Relaxed structures: F-43m InP(110) on Ia-3d Gd3Ga5O12(110)

4 cells of InP(110) on 1 of Gd3Ga5O12(110), with [1-1-1] along [1-1-1]; the film is strained by +4.7% and +4.7% in the plane and −2.8% along its normal. The learned potential PET-MAD placed the film on the substrate, for up to three pairs of terminations. DFT then relaxed up to 6 Å on each side of the interface, with the rest of the substrate held and the rest of the film rigid, and the same atoms of each slab alone.

The strained slab of F-43m InP(110) alone (44 In and 44 P atoms), relaxed in r2SCAN+rVV10:
88
Lattice="10.6699 0 0 -3.5566 10.0597 0 0 0 33.6" pbc="T T F"
P 2.772 1.517 6.529
P -0.784 4.033 6.529
P 6.329 6.546 6.529
P 2.772 9.062 6.529
In 0.309 1.806 7.164
In 7.423 4.32 7.164
In 3.866 6.835 7.164
In 0.309 9.35 7.164
In 7.183 0.209 8.633
In 3.626 2.724 8.633
In 0.07 5.239 8.633
In 7.182 7.754 8.633
P 9.807 0.147 8.703
P 6.25 2.662 8.704
P 2.693 5.177 8.703
P -0.864 7.692 8.703
P 2.71 1.429 10.714
P -0.846 3.944 10.714
P 6.267 6.458 10.714
P 2.71 8.974 10.714
In 0.068 1.466 10.757
In 7.182 3.98 10.757
In 3.625 6.495 10.756
In 0.069 9.01 10.756
P 9.806 0.148 12.756
In 7.173 0.197 12.755
In 3.617 2.712 12.755
P 6.25 2.663 12.756
In 0.06 5.227 12.755
P 2.693 5.178 12.756
P -0.863 7.693 12.756
In 7.173 7.742 12.755
P 2.693 1.405 14.779
In 0.06 1.454 14.779
P -0.863 3.92 14.779
In 7.173 3.969 14.779
P 6.25 6.435 14.779
In 3.617 6.484 14.779
In 0.06 8.999 14.779
P 2.693 8.95 14.779
P 9.806 0.148 16.802
In 7.173 0.197 16.802
In 3.617 2.712 16.802
P 6.25 2.663 16.802
In 0.06 5.227 16.802
P 2.693 5.178 16.802
P -0.863 7.693 16.802
In 7.173 7.742 16.802
P 2.693 1.405 18.826
In 0.06 1.454 18.825
P -0.863 3.92 18.826
In 7.173 3.969 18.825
P 6.25 6.435 18.826
In 3.617 6.484 18.825
In 0.06 8.999 18.825
P 2.693 8.95 18.826
P 9.806 0.148 20.849
In 7.173 0.197 20.849
In 3.617 2.712 20.849
P 6.25 2.663 20.849
In 0.06 5.227 20.849
P 2.693 5.178 20.849
P -0.863 7.693 20.849
In 7.173 7.742 20.849
In 0.071 1.466 22.839
In 7.184 3.981 22.839
In 3.628 6.496 22.839
In 0.071 9.011 22.839
P 2.713 1.429 22.89
P -0.843 3.944 22.89
P 6.27 6.459 22.89
P 2.713 8.974 22.89
P 9.811 0.145 24.899
P 6.254 2.66 24.899
P 2.697 5.175 24.899
P -0.859 7.69 24.899
In 7.191 0.212 24.959
In 3.634 2.727 24.959
In 0.078 5.242 24.959
In 7.191 7.757 24.959
In 0.304 1.794 26.441
In 7.417 4.309 26.441
In 3.86 6.824 26.441
In 0.304 9.339 26.441
P 2.773 1.512 27.064
P -0.784 4.027 27.064
P 6.329 6.542 27.064
P 2.773 9.057 27.064
